Relaxed structures: Pmmn CuTe(001) on P-3m1 Mg3Sb2(0001)

10 cells of CuTe(001) on 7 of Mg3Sb2(0001), with [010] along [1-100]; the film is strained by −0.1% and −0.9% in the plane and +0.4% along its normal. The learned potential PET-MAD placed the film on the substrate, for up to three pairs of terminations. DFT then relaxed up to 6 Å on each side of the interface, with the rest of the substrate held and the rest of the film rigid, and the same atoms of each slab alone.

The interface (40 Cu, 84 Mg, 56 Sb and 40 Te atoms), relaxed in r2SCAN+rVV10:
220
Lattice="0 7.8965 0 -15.9567 -3.9483 0 0 0 53.76" pbc="T T F"
Mg -13.679 -2.626 6.809
Mg -11.4 1.322 6.809
Mg -6.841 1.322 6.809
Mg -2.282 1.322 6.809
Mg -9.12 5.27 6.809
Mg -4.561 5.27 6.809
Mg -0.002 5.27 6.809
Sb -11.399 -1.31 7.521
Sb -6.84 -1.31 7.521
Sb -13.679 2.638 7.521
Sb -9.12 2.638 7.521
Sb -4.561 2.638 7.521
Sb -0.002 2.638 7.521
Sb -2.281 6.586 7.521
Mg -15.949 -3.945 9.257
Mg -13.669 0.003 9.257
Mg -9.11 0.003 9.257
Mg -4.551 0.003 9.257
Mg -11.39 3.952 9.257
Mg -6.831 3.952 9.257
Mg -2.272 3.952 9.257
Sb -13.676 -2.633 10.846
Sb -11.397 1.315 10.846
Sb -6.838 1.315 10.846
Sb -2.279 1.315 10.846
Sb -9.117 5.263 10.846
Sb -4.558 5.263 10.846
Sb 0.001 5.263 10.846
Mg -11.398 -1.316 11.851
Mg -6.839 -1.316 11.851
Mg -13.677 2.632 11.851
Mg -9.118 2.632 11.851
Mg -4.559 2.632 11.851
Mg 0 2.632 11.851
Mg -2.28 6.58 11.851
Mg -13.677 -2.632 13.769
Mg -11.398 1.316 13.769
Mg -6.839 1.316 13.769
Mg -2.28 1.316 13.769
Mg -9.118 5.264 13.769
Mg -4.559 5.264 13.769
Mg 0 5.264 13.769
Sb -11.398 -1.316 14.774
Sb -6.839 -1.316 14.774
Sb -13.677 2.632 14.774
Sb -9.118 2.632 14.774
Sb -4.559 2.632 14.774
Sb 0 2.632 14.774
Sb -2.28 6.58 14.774
Mg -13.677 0 16.412
Mg -9.118 0 16.412
Mg -4.559 0 16.412
Mg 0 0 16.412
Mg -11.398 3.948 16.412
Mg -6.839 3.948 16.412
Mg -2.28 3.948 16.412
Sb -13.677 -2.632 18.049
Sb -11.398 1.316 18.049
Sb -6.839 1.316 18.049
Sb -2.28 1.316 18.049
Sb -9.118 5.264 18.049
Sb -4.559 5.264 18.049
Sb 0 5.264 18.049
Mg -11.398 -1.316 19.055
Mg -6.839 -1.316 19.055
Mg -13.677 2.632 19.055
Mg -9.118 2.632 19.055
Mg -4.559 2.632 19.055
Mg 0 2.632 19.055
Mg -2.28 6.58 19.055
Mg -13.677 -2.632 20.972
Mg -11.398 1.316 20.972
Mg -6.839 1.316 20.972
Mg -2.28 1.316 20.972
Mg -9.118 5.264 20.972
Mg -4.559 5.264 20.972
Mg 0 5.264 20.972
Sb -11.398 -1.316 21.977
Sb -6.839 -1.316 21.977
Sb -13.677 2.632 21.977
Sb -9.118 2.632 21.977
Sb -4.559 2.632 21.977
Sb 0 2.632 21.977
Sb -2.28 6.58 21.977
Mg -13.677 0 23.615
Mg -9.118 0 23.615
Mg -4.559 0 23.615
Mg 0 0 23.615
Mg -11.398 3.948 23.615
Mg -6.839 3.948 23.615
Mg -2.28 3.948 23.615
Sb -13.677 -2.632 25.252
Sb -11.398 1.316 25.252
Sb -6.839 1.316 25.252
Sb -2.28 1.316 25.252
Sb -9.118 5.264 25.252
Sb -4.559 5.264 25.252
Sb 0 5.264 25.252
Mg -11.398 -1.316 26.258
Mg -6.839 -1.316 26.258
Mg -13.677 2.632 26.258
Mg -9.118 2.632 26.258
Mg -4.559 2.632 26.258
Mg 0 2.632 26.258
Mg -2.28 6.58 26.258
Mg -13.677 -2.632 28.175
Mg -11.398 1.316 28.175
Mg -6.839 1.316 28.175
Mg -2.28 1.316 28.175
Mg -9.118 5.264 28.175
Mg -4.559 5.264 28.175
Mg 0 5.264 28.175
Sb -11.398 -1.319 29.132
Sb -6.838 -1.316 29.146
Sb -13.678 2.632 29.143
Sb -9.117 2.631 29.141
Sb -4.559 2.63 29.138
Sb 0.001 2.632 29.144
Sb -2.279 6.578 29.134
Mg -13.652 -0.017 30.853
Mg -9.137 -0.015 30.853
Mg -4.536 -0.011 30.854
Mg -11.388 3.947 30.853
Mg -6.829 3.934 30.861
Mg -2.291 3.944 30.854
Mg -0.016 7.88 30.855
Sb -13.645 -2.639 32.423
Sb -11.386 1.276 32.408
Sb -6.829 1.315 32.431
Sb -2.291 1.284 32.412
Sb -4.528 5.244 32.42
Sb -9.143 5.252 32.42
Sb -0.015 5.26 32.426
Mg -6.833 -1.355 33.276
Mg -13.664 2.604 33.313
Mg 0 2.597 33.288
Mg -9.122 2.616 33.37
Mg -4.55 2.624 33.421
Mg -11.394 -1.31 33.51
Mg -2.272 6.583 33.479
Te -13.141 -0.77 36.142
Te -6.723 3.184 36.136
Te -0.31 7.126 36.136
Te -9.851 -0.779 36.153
Te -6.712 -0.81 36.179
Te -3.59 -0.778 36.168
Te -13.063 3.14 36.17
Te -0.365 3.142 36.175
Te -9.965 3.155 36.178
Te -3.462 3.154 36.173
Cu -13.123 -2.75 37.809
Cu -9.898 1.182 37.844
Cu -6.731 1.2 37.809
Cu -0.312 1.171 37.85
Cu -9.91 5.142 37.833
Cu -3.53 5.139 37.831
Cu -0.339 5.148 37.813
Cu -13.104 1.172 37.853
Cu -3.525 1.186 37.853
Cu -6.704 5.121 37.859
Cu -11.51 -0.79 38.291
Cu -8.295 3.16 38.329
Cu -5.136 3.153 38.315
Cu -1.915 7.11 38.301
Cu -14.709 -0.793 38.375
Cu -8.295 -0.806 38.401
Cu -5.145 -0.798 38.416
Cu -14.695 3.146 38.353
Cu -11.531 3.142 38.425
Cu -1.903 3.139 38.428
Te -14.686 -2.779 40.017
Te -11.521 -2.744 39.99
Te -11.486 1.142 40.021
Te -1.921 1.142 40.025
Te -14.702 1.178 40.011
Te -8.325 1.19 40.007
Te -5.129 1.199 40.003
Te -8.317 5.104 40.019
Te -5.097 5.101 40.025
Te -1.949 5.149 39.998
Te -13.111 -0.802 43.278
Te -9.92 -0.801 43.278
Te -6.729 -0.801 43.278
Te -3.537 -0.801 43.278
Te -13.111 3.147 43.278
Te -9.92 3.147 43.278
Te -6.729 3.147 43.278
Te -3.537 3.147 43.278
Te -0.346 3.147 43.278
Te -0.346 7.095 43.278
Cu -13.106 -2.777 44.946
Cu -13.106 1.172 44.946
Cu -9.915 1.172 44.946
Cu -6.724 1.172 44.946
Cu -3.532 1.172 44.946
Cu -0.341 1.172 44.946
Cu -9.915 5.12 44.946
Cu -6.724 5.12 44.946
Cu -3.532 5.12 44.946
Cu -0.341 5.12 44.946
Cu -14.703 -0.805 45.456
Cu -11.512 -0.805 45.456
Cu -8.321 -0.805 45.456
Cu -5.129 -0.805 45.456
Cu -14.703 3.143 45.456
Cu -11.512 3.143 45.456
Cu -8.321 3.143 45.456
Cu -5.129 3.144 45.456
Cu -1.938 3.143 45.456
Cu -1.938 7.092 45.456
Te -14.706 -2.779 47.133
Te -11.514 -2.779 47.133
Te -14.706 1.17 47.133
Te -11.514 1.17 47.133
Te -8.323 1.17 47.133
Te -5.132 1.17 47.133
Te -1.94 1.17 47.133
Te -8.323 5.118 47.133
Te -5.132 5.118 47.133
Te -1.94 5.118 47.133

The strained slab of Pmmn CuTe(001) alone (40 Cu and 40 Te atoms), relaxed in r2SCAN+rVV10:
80
Lattice="0 7.8965 0 -15.9567 -3.9483 0 0 0 24" pbc="T T F"
Te -13.103 -0.816 6.545
Te -9.912 -0.816 6.545
Te -6.721 -0.816 6.545
Te -3.529 -0.816 6.545
Te -13.103 3.132 6.545
Te -9.912 3.132 6.545
Te -6.721 3.132 6.545
Te -3.529 3.132 6.545
Te -0.338 3.132 6.545
Te -0.338 7.08 6.545
Cu -13.103 -2.791 8.22
Cu -13.103 1.158 8.22
Cu -9.912 1.158 8.22
Cu -6.721 1.158 8.22
Cu -3.529 1.158 8.22
Cu -0.338 1.158 8.22
Cu -9.912 5.106 8.22
Cu -6.721 5.106 8.22
Cu -3.529 5.106 8.22
Cu -0.338 5.106 8.22
Cu -14.699 -0.816 8.728
Cu -11.508 -0.816 8.728
Cu -8.317 -0.816 8.728
Cu -5.125 -0.816 8.728
Cu -14.699 3.132 8.728
Cu -11.508 3.132 8.728
Cu -8.317 3.132 8.728
Cu -5.125 3.132 8.728
Cu -1.934 3.132 8.728
Cu -1.934 7.08 8.728
Te -14.699 -2.79 10.393
Te -11.508 -2.79 10.393
Te -14.699 1.158 10.393
Te -11.508 1.158 10.393
Te -8.317 1.158 10.393
Te -5.125 1.158 10.393
Te -1.934 1.158 10.393
Te -8.317 5.107 10.393
Te -5.125 5.106 10.393
Te -1.934 5.106 10.393
Te -13.1 -0.811 13.535
Te -9.909 -0.811 13.535
Te -6.718 -0.811 13.535
Te -3.526 -0.811 13.535
Te -13.1 3.137 13.535
Te -9.909 3.137 13.535
Te -6.718 3.137 13.535
Te -3.526 3.137 13.535
Te -0.335 3.137 13.535
Te -0.335 7.085 13.535
Cu -13.095 -2.786 15.203
Cu -13.095 1.162 15.203
Cu -9.904 1.162 15.203
Cu -6.713 1.162 15.203
Cu -3.521 1.162 15.203
Cu -0.33 1.162 15.203
Cu -9.904 5.11 15.203
Cu -6.713 5.11 15.203
Cu -3.521 5.11 15.203
Cu -0.33 5.11 15.203
Cu -14.692 -0.814 15.713
Cu -11.501 -0.814 15.713
Cu -8.31 -0.814 15.713
Cu -5.118 -0.814 15.713
Cu -14.692 3.134 15.713
Cu -11.501 3.134 15.713
Cu -8.31 3.134 15.713
Cu -5.118 3.134 15.713
Cu -1.927 3.134 15.713
Cu -1.927 7.082 15.713
Te -14.695 -2.788 17.39
Te -11.503 -2.788 17.39
Te -14.695 1.16 17.39
Te -11.503 1.16 17.39
Te -8.312 1.16 17.39
Te -5.12 1.16 17.39
Te -1.929 1.16 17.39
Te -8.312 5.109 17.39
Te -5.12 5.109 17.39
Te -1.929 5.109 17.39
